Relaxed crystal structures

LaEuPd6 (P4/mmm), relaxed in r2SCAN:
{"group": "P4/mmm", "cell": {"a": 4.185, "c": 8.33}, "sites": [["La", "1a", 0, 0, 0], ["Eu", "1b", 0, 0, 0.5], ["Pd", "1c", 0.5, 0.5, 0], ["Pd", "1d", 0.5, 0.5, 0.5], ["Pd", "4i", 0, 0.5, 0.251]]}

CaLaPd6 (P4/mmm), relaxed in r2SCAN:
{"group": "P4/mmm", "cell": {"a": 4.164, "c": 8.236}, "sites": [["La", "1a", 0, 0, 0], ["Ca", "1b", 0, 0, 0.5], ["Pd", "1c", 0.5, 0.5, 0], ["Pd", "1d", 0.5, 0.5, 0.5], ["Pd", "4i", 0, 0.5, 0.2544]]}

CaMgPd6 (P4/mmm), relaxed in r2SCAN:
{"group": "P4/mmm", "cell": {"a": 4.015, "c": 8.01}, "sites": [["Ca", "1a", 0, 0, 0], ["Mg", "1b", 0, 0, 0.5], ["Pd", "1c", 0.5, 0.5, 0], ["Pd", "1d", 0.5, 0.5, 0.5], ["Pd", "4i", 0, 0.5, 0.2636]]}

Ca2Pd6H (R3m), relaxed in r2SCAN:
{"group": "R3m", "cell": {"a": 5.815, "c": 14.236}, "sites": [["Ca", "3a", 0, 0, 0.25], ["Ca", "3a", 0, 0, 0.7503], ["Pd", "9b", 0.1685, 0.337, 0.084], ["Pd", "9b", 0.8322, 0.6644, 0.9162], ["H", "3a", 0, 0, 0.0219]]}

CaYPd6 (P4/mmm), relaxed in r2SCAN:
{"group": "P4/mmm", "cell": {"a": 4.095, "c": 16.358}, "sites": [["Ca", "2g", 0, 0, 0.1249], ["Y", "2g", 0, 0, 0.3745], ["Pd", "2h", 0.5, 0.5, 0.1251], ["Pd", "2h", 0.5, 0.5, 0.375], ["Pd", "2f", 0, 0.5, 0], ["Pd", "2e", 0, 0.5, 0.5], ["Pd", "4i", 0, 0.5, 0.2514]]}

CaLaPd6 (P4/mmm), relaxed in BEEF-vdW:
{"group": "P4/mmm", "cell": {"a": 4.238, "c": 8.416}, "sites": [["La", "1a", 0, 0, 0], ["Ca", "1b", 0, 0, 0.5], ["Pd", "1c", 0.5, 0.5, 0], ["Pd", "1d", 0.5, 0.5, 0.5], ["Pd", "4i", 0, 0.5, 0.2535]]}

SrYPd6 (P4/mmm), relaxed in r2SCAN:
{"group": "P4/mmm", "cell": {"a": 4.155, "c": 8.299}, "sites": [["Sr", "1a", 0, 0, 0], ["Y", "1b", 0, 0, 0.5], ["Pd", "1c", 0.5, 0.5, 0], ["Pd", "1d", 0.5, 0.5, 0.5], ["Pd", "4i", 0, 0.5, 0.2615]]}

CaPd6Pb (P4/mmm), relaxed in r2SCAN:
{"group": "P4/mmm", "cell": {"a": 4.089, "c": 16.263}, "sites": [["Ca", "2g", 0, 0, 0.1257], ["Pb", "2g", 0, 0, 0.3755], ["Pd", "2h", 0.5, 0.5, 0.1262], ["Pd", "2h", 0.5, 0.5, 0.3764], ["Pd", "2f", 0, 0.5, 0], ["Pd", "2e", 0, 0.5, 0.5], ["Pd", "4i", 0, 0.5, 0.2537]]}

CaYPd6 (Pmma), relaxed in r2SCAN:
{"group": "Pmma", "cell": {"a": 5.786, "b": 4.101, "c": 11.566}, "sites": [["Ca", "2e", 0.25, 0, 0.1247], ["Y", "2e", 0.25, 0, 0.6258], ["Pd", "2e", 0.25, 0, 0.8737], ["Pd", "2e", 0.25, 0, 0.3767], ["Pd", "2b", 0, 0.5, 0], ["Pd", "2d", 0, 0.5, 0.5], ["Pd", "4j", 0.9977, 0.5, 0.2514]]}

CaPd6Cd (Pmma), relaxed in r2SCAN:
{"group": "Pmma", "cell": {"a": 5.692, "b": 4.038, "c": 11.467}, "sites": [["Ca", "2e", 0.25, 0, 0.1257], ["Cd", "2e", 0.25, 0, 0.6222], ["Pd", "2e", 0.25, 0, 0.8686], ["Pd", "2e", 0.25, 0, 0.3785], ["Pd", "2b", 0, 0.5, 0], ["Pd", "2d", 0, 0.5, 0.5], ["Pd", "4j", 0.9934, 0.5, 0.2558]]}

CaGdPd6 (Pmma), relaxed in r2SCAN:
{"group": "Pmma", "cell": {"a": 5.795, "b": 4.118, "c": 11.585}, "sites": [["Ca", "2e", 0.25, 0, 0.124], ["Gd", "2e", 0.25, 0, 0.6268], ["Pd", "2e", 0.25, 0, 0.8743], ["Pd", "2e", 0.25, 0, 0.3762], ["Pd", "2b", 0, 0.5, 0], ["Pd", "2d", 0, 0.5, 0.5], ["Pd", "4j", 0.9987, 0.5, 0.2504]]}

CaPd6Tl (Pmma), relaxed in r2SCAN:
{"group": "Pmma", "cell": {"a": 5.713, "b": 4.096, "c": 11.503}, "sites": [["Ca", "2e", 0.25, 0, 0.125], ["Tl", "2e", 0.25, 0, 0.6236], ["Pd", "2e", 0.25, 0, 0.8712], ["Pd", "2e", 0.25, 0, 0.3763], ["Pd", "2b", 0, 0.5, 0], ["Pd", "2d", 0, 0.5, 0.5], ["Pd", "4j", 0.9941, 0.5, 0.2526]]}

Pd6Tl2H (Fm-3m), relaxed in r2SCAN:
{"group": "Fm-3m", "cell": {"a": 8.134}, "sites": [["Pd", "24e", 0.2511, 0, 0], ["Tl", "8c", 0.25, 0.25, 0.25], ["H", "4a", 0, 0, 0]]}

CaYPd6 (P4/mmm), relaxed in r2SCAN:
{"group": "P4/mmm", "cell": {"a": 4.102, "c": 8.161}, "sites": [["Ca", "1a", 0, 0, 0], ["Y", "1b", 0, 0, 0.5], ["Pd", "1c", 0.5, 0.5, 0], ["Pd", "1d", 0.5, 0.5, 0.5], ["Pd", "4i", 0, 0.5, 0.2523]]}

CaYPd6 (P63/mmc), relaxed in r2SCAN:
{"group": "P6_3/mmc", "cell": {"a": 5.816, "c": 9.419}, "sites": [["Y", "2a", 0, 0, 0], ["Ca", "2c", "1/3", "2/3", 0.25], ["Pd", "6g", 0.5, 0, 0], ["Pd", "6h", 0.8271, 0.6542, 0.25]]}

CaYPd6 (P4/mmm), relaxed in r2SCAN:
{"group": "P4/mmm", "cell": {"a": 5.799, "c": 4.078}, "sites": [["Ca", "1a", 0, 0, 0], ["Y", "1c", 0.5, 0.5, 0], ["Pd", "2f", 0, 0.5, 0], ["Pd", "4k", 0.2512, 0.2512, 0.5]]}
